Relaxed structures from a DFT study of Si(CH3)2(N(CH3)2) adsorbed on W(110)

They can include metastable forms and reference structures, such as a clean host or a free molecule. Learned potentials proposed many of the starting structures, and made any amorphous part.

A slab (C4H12NSiW64), relaxed in rev-vdW-DF2 with the first 32 atoms held:
82
Lattice="10.9878 0 0 -3.6626 10.3594 0 0 0 25" pbc="T T F"
W 0 0 6
W 2.747 0 6
W 5.494 0 6
W 8.241 0 6
W -0.916 2.59 6
W 1.831 2.59 6
W 4.578 2.59 6
W 7.325 2.59 6
W -1.831 5.18 6
W 0.916 5.18 6
W 3.663 5.18 6
W 6.41 5.18 6
W -2.747 7.769 6
W 0 7.769 6
W 2.747 7.769 6
W 5.494 7.769 6
W 0.916 1.295 8.243
W 3.663 1.295 8.243
W 6.41 1.295 8.243
W 9.156 1.295 8.243
W 0 3.885 8.243
W 2.747 3.885 8.243
W 5.494 3.885 8.243
W 8.241 3.885 8.243
W -0.916 6.475 8.243
W 1.831 6.475 8.243
W 4.578 6.475 8.243
W 7.325 6.475 8.243
W -1.831 9.064 8.243
W 0.916 9.064 8.243
W 3.663 9.064 8.243
W 6.41 9.064 8.243
W 0 0.001 10.481
W 5.495 0.001 10.492
W 8.235 0.005 10.491
W 1.83 2.59 10.479
W 4.576 2.579 10.484
W 7.316 2.592 10.502
W 10.057 2.6 10.494
W -1.83 5.18 10.485
W 0.917 5.179 10.488
W 3.665 5.178 10.483
W 6.426 5.18 10.487
W -2.746 7.774 10.488
W 0.002 7.772 10.493
W 2.749 7.767 10.488
W 5.495 7.769 10.48
W -0.92 10.358 10.489
W 3.643 1.295 12.644
W 9.174 1.282 12.629
W 0.014 3.896 12.64
W -0.906 6.483 12.649
W 7.321 6.486 12.637
W 3.664 9.042 12.639
W 0.915 1.3 12.651
W 6.406 1.276 12.743
W 2.75 3.882 12.655
W 5.479 3.885 12.663
W 1.837 6.473 12.662
W 4.582 6.465 12.655
W -1.834 9.067 12.66
W 0.911 9.056 12.655
W 6.407 9.063 12.655
W 8.263 3.889 12.802
H 6.637 0.401 14.765
Si 6.485 3.088 14.892
N 8.218 3.75 15.08
H 9.215 1.871 15.27
H 7.509 5.745 15.363
C 6.494 1.263 15.475
H -0.763 3.297 15.594
H -1.725 5.521 15.6
C 9.215 2.873 15.727
C 8.274 5.064 15.767
H 5.524 1.075 15.957
H 5.344 5.001 16.107
H 7.304 1.117 16.207
H 4.439 3.478 16.218
C 5.447 3.918 16.251
H 9.005 2.777 16.81
H 8.105 4.942 16.852
H 5.884 3.721 17.245

A slab (C4H12NSiW64), relaxed in rev-vdW-DF2 with the first 32 atoms held:
82
Lattice="10.9878 0 0 -3.6626 10.3594 0 0 0 25" pbc="T T F"
W 0 0 6
W 2.747 0 6
W 5.494 0 6
W 8.241 0 6
W -0.916 2.59 6
W 1.831 2.59 6
W 4.578 2.59 6
W 7.325 2.59 6
W -1.831 5.18 6
W 0.916 5.18 6
W 3.663 5.18 6
W 6.41 5.18 6
W -2.747 7.769 6
W 0 7.769 6
W 2.747 7.769 6
W 5.494 7.769 6
W 0.916 1.295 8.243
W 3.663 1.295 8.243
W 6.41 1.295 8.243
W 9.156 1.295 8.243
W 0 3.885 8.243
W 2.747 3.885 8.243
W 5.494 3.885 8.243
W 8.241 3.885 8.243
W -0.916 6.475 8.243
W 1.831 6.475 8.243
W 4.578 6.475 8.243
W 7.325 6.475 8.243
W -1.831 9.064 8.243
W 0.916 9.064 8.243
W 3.663 9.064 8.243
W 6.41 9.064 8.243
W 2.737 0.002 10.502
W 5.479 0.011 10.494
W 8.239 0 10.479
W -0.913 2.588 10.483
W 1.848 2.59 10.487
W 4.579 2.59 10.485
W 7.327 2.589 10.488
W -1.829 5.177 10.488
W 0.917 5.18 10.48
W 3.663 5.184 10.488
W 6.411 5.182 10.493
W -2.745 7.77 10.492
W -0.006 7.774 10.491
W 2.747 7.77 10.481
W 5.49 7.768 10.489
W 7.323 10.349 10.484
W 6.424 1.306 12.639
W 2.743 3.896 12.637
W 5.504 3.893 12.649
W -0.914 6.452 12.639
W 0.933 9.051 12.629
W 6.389 9.064 12.643
W 0.902 1.296 12.663
W 9.16 1.292 12.655
W 0.003 3.875 12.655
W 8.247 3.884 12.662
W 1.828 6.473 12.655
W 4.575 6.477 12.66
W 7.32 6.466 12.655
W -1.836 9.045 12.743
W 3.662 9.069 12.651
W 3.684 1.298 12.802
H -1.617 8.169 14.761
Si 1.908 0.498 14.892
N 3.644 1.155 15.08
H 0.974 9.632 15.263
H 2.941 3.152 15.367
C -1.749 9.032 15.473
H 5.649 0.696 15.594
H 4.695 2.922 15.601
C 4.638 0.275 15.724
C 3.705 2.469 15.768
H -2.717 8.848 15.961
H 0.771 2.414 16.105
H -0.136 0.892 16.221
H -0.935 8.879 16.199
C 0.873 1.331 16.251
H 4.427 0.174 16.806
H 3.537 2.345 16.854
H 1.311 1.135 17.245

A slab (C4H12NSiW64), relaxed in rev-vdW-DF2 with the first 32 atoms held:
82
Lattice="10.9878 0 0 -3.6626 10.3594 0 0 0 25" pbc="T T F"
W 0 0 6
W 2.747 0 6
W 5.494 0 6
W 8.241 0 6
W -0.916 2.59 6
W 1.831 2.59 6
W 4.578 2.59 6
W 7.325 2.59 6
W -1.831 5.18 6
W 0.916 5.18 6
W 3.663 5.18 6
W 6.41 5.18 6
W -2.747 7.769 6
W 0 7.769 6
W 2.747 7.769 6
W 5.494 7.769 6
W 0.916 1.295 8.243
W 3.663 1.295 8.243
W 6.41 1.295 8.243
W 9.156 1.295 8.243
W 0 3.885 8.243
W 2.747 3.885 8.243
W 5.494 3.885 8.243
W 8.241 3.885 8.243
W -0.916 6.475 8.243
W 1.831 6.475 8.243
W 4.578 6.475 8.243
W 7.325 6.475 8.243
W -1.831 9.064 8.243
W 0.916 9.064 8.243
W 3.663 9.064 8.243
W 6.41 9.064 8.243
W -0.002 0.004 10.489
W 8.238 0.005 10.484
W -0.917 2.592 10.49
W 1.829 2.591 10.489
W 4.575 2.575 10.467
W 7.323 2.591 10.488
W 0.913 5.18 10.482
W 3.666 5.175 10.491
W 6.397 5.194 10.503
W 9.151 5.181 10.486
W -2.745 7.77 10.486
W 0.005 7.771 10.482
W 2.764 7.758 10.497
W 5.499 7.763 10.496
W -0.92 10.354 10.493
W 1.832 10.356 10.484
W 3.679 1.309 12.648
W 2.732 3.884 12.642
W -0.894 6.473 12.635
W 1.808 6.471 12.643
W -1.825 9.07 12.646
W 3.659 9.087 12.642
W 6.408 9.092 12.636
W 0.916 1.299 12.665
W 6.416 1.303 12.659
W 9.158 1.302 12.662
W -0.006 3.883 12.661
W 5.491 3.869 12.67
W 8.248 3.868 12.652
W 7.34 6.503 12.716
W 0.917 9.071 12.659
W 4.546 6.483 12.802
Si 5.922 5.313 14.832
H 8.09 6.915 14.781
N 4.504 6.513 15.074
H 3.126 4.908 15.335
H 5.667 8.28 15.319
C 7.484 6.238 15.444
H 2.421 6.543 15.48
H 3.912 8.491 15.547
C 3.308 5.924 15.712
C 4.764 7.808 15.729
H 8.193 5.48 15.807
H 4.839 3.352 16.035
H 6.61 3.345 16.166
C 5.719 3.99 16.184
H 7.185 6.893 16.279
H 3.435 5.884 16.81
H 4.879 7.677 16.823
H 5.656 4.481 17.172

A slab (C4H12NSiW64), relaxed in rev-vdW-DF2 with the first 32 atoms held:
82
Lattice="10.9878 0 0 -3.6626 10.3594 0 0 0 25" pbc="T T F"
W 0 0 6
W 2.747 0 6
W 5.494 0 6
W 8.241 0 6
W -0.916 2.59 6
W 1.831 2.59 6
W 4.578 2.59 6
W 7.325 2.59 6
W -1.831 5.18 6
W 0.916 5.18 6
W 3.663 5.18 6
W 6.41 5.18 6
W -2.747 7.769 6
W 0 7.769 6
W 2.747 7.769 6
W 5.494 7.769 6
W 0.916 1.295 8.243
W 3.663 1.295 8.243
W 6.41 1.295 8.243
W 9.156 1.295 8.243
W 0 3.885 8.243
W 2.747 3.885 8.243
W 5.494 3.885 8.243
W 8.241 3.885 8.243
W -0.916 6.475 8.243
W 1.831 6.475 8.243
W 4.578 6.475 8.243
W 7.325 6.475 8.243
W -1.831 9.064 8.243
W 0.916 9.064 8.243
W 3.663 9.064 8.243
W 6.41 9.064 8.243
W 0.001 0.004 10.488
W 2.749 0.003 10.493
W 8.242 0 10.48
W -0.916 2.59 10.481
W 1.827 2.588 10.489
W 4.58 2.59 10.493
W 7.319 2.594 10.491
W 0.914 5.179 10.479
W 3.66 5.169 10.483
W 6.4 5.182 10.503
W 9.142 5.19 10.494
W -2.746 7.77 10.485
W 0.002 7.769 10.488
W 2.75 7.767 10.483
W 5.511 7.769 10.487
W 1.833 10.357 10.488
W 6.411 1.273 12.64
W 2.727 3.885 12.643
W 8.258 3.872 12.629
W -0.901 6.485 12.639
W -1.821 9.072 12.649
W 6.405 9.075 12.637
W 0.913 1.297 12.66
W 3.658 1.287 12.655
W 9.154 1.293 12.655
W 0 3.889 12.651
W 5.489 3.866 12.742
W 1.835 6.472 12.655
W 4.564 6.475 12.663
W 0.922 9.063 12.662
W 3.666 9.055 12.655
W 7.348 6.478 12.802
H 5.713 2.994 14.777
Si 5.568 5.681 14.893
N 7.306 6.33 15.08
H 8.284 4.439 15.262
H 6.617 8.331 15.37
C 5.563 3.858 15.483
H -1.678 5.854 15.588
H -2.618 8.089 15.604
C 8.295 5.441 15.722
C 7.376 7.641 15.77
H 4.586 3.676 15.954
H 4.446 7.608 16.102
H 6.363 3.714 16.226
H 3.525 6.095 16.218
C 4.537 6.525 16.25
H 8.087 5.344 16.805
H 7.208 7.517 16.855
H 4.972 6.326 17.245

A slab (C4H12NSiW64), relaxed in rev-vdW-DF2 with the first 32 atoms held:
82
Lattice="10.9878 0 0 -3.6626 10.3594 0 0 0 25" pbc="T T F"
W 0 0 6
W 2.747 0 6
W 5.494 0 6
W 8.241 0 6
W -0.916 2.59 6
W 1.831 2.59 6
W 4.578 2.59 6
W 7.325 2.59 6
W -1.831 5.18 6
W 0.916 5.18 6
W 3.663 5.18 6
W 6.41 5.18 6
W -2.747 7.769 6
W 0 7.769 6
W 2.747 7.769 6
W 5.494 7.769 6
W 0.916 1.295 8.243
W 3.663 1.295 8.243
W 6.41 1.295 8.243
W 9.156 1.295 8.243
W 0 3.885 8.243
W 2.747 3.885 8.243
W 5.494 3.885 8.243
W 8.241 3.885 8.243
W -0.916 6.475 8.243
W 1.831 6.475 8.243
W 4.578 6.475 8.243
W 7.325 6.475 8.243
W -1.831 9.064 8.243
W 0.916 9.064 8.243
W 3.663 9.064 8.243
W 6.41 9.064 8.243
W 2.744 0.005 10.49
W 5.496 0 10.482
W -0.913 2.588 10.488
W 1.835 2.605 10.467
W 4.581 2.588 10.489
W 7.326 2.588 10.49
W -1.828 5.175 10.484
W 0.915 5.182 10.484
W 3.667 5.185 10.493
W 6.412 5.176 10.49
W -0.016 7.781 10.497
W 2.742 7.768 10.482
W 5.492 7.769 10.486
W 8.236 7.776 10.496
W -3.651 10.345 10.503
W 4.584 10.358 10.486
W 3.678 1.295 12.642
W 2.73 3.871 12.647
W 7.326 6.447 12.635
W -0.911 6.451 12.641
W 4.572 6.469 12.646
W 0.939 9.067 12.643
W 3.641 9.066 12.635
W 0.919 1.308 12.671
W 6.416 1.297 12.661
W 9.15 1.311 12.652
W -0.006 3.875 12.659
W 5.493 3.88 12.665
W 8.239 3.878 12.662
W 1.83 6.467 12.659
W 6.394 9.037 12.714
W -1.801 9.054 12.801
H 5.646 8.645 14.793
Si -3.164 10.229 14.836
N -1.762 9.008 15.072
H 3.307 0.227 15.341
H 8.03 7.261 15.308
H -1.205 7.017 15.532
H 0.319 8.937 15.48
C 6.252 9.325 15.452
C -2.045 7.714 15.72
C -0.557 9.573 15.714
H 5.547 10.092 15.803
H 1.621 1.809 16.037
C 0.73 1.187 16.19
H -0.149 1.848 16.177
H 6.541 8.678 16.297
H -2.156 7.84 16.813
H -0.684 9.61 16.812
H 0.789 0.693 17.176
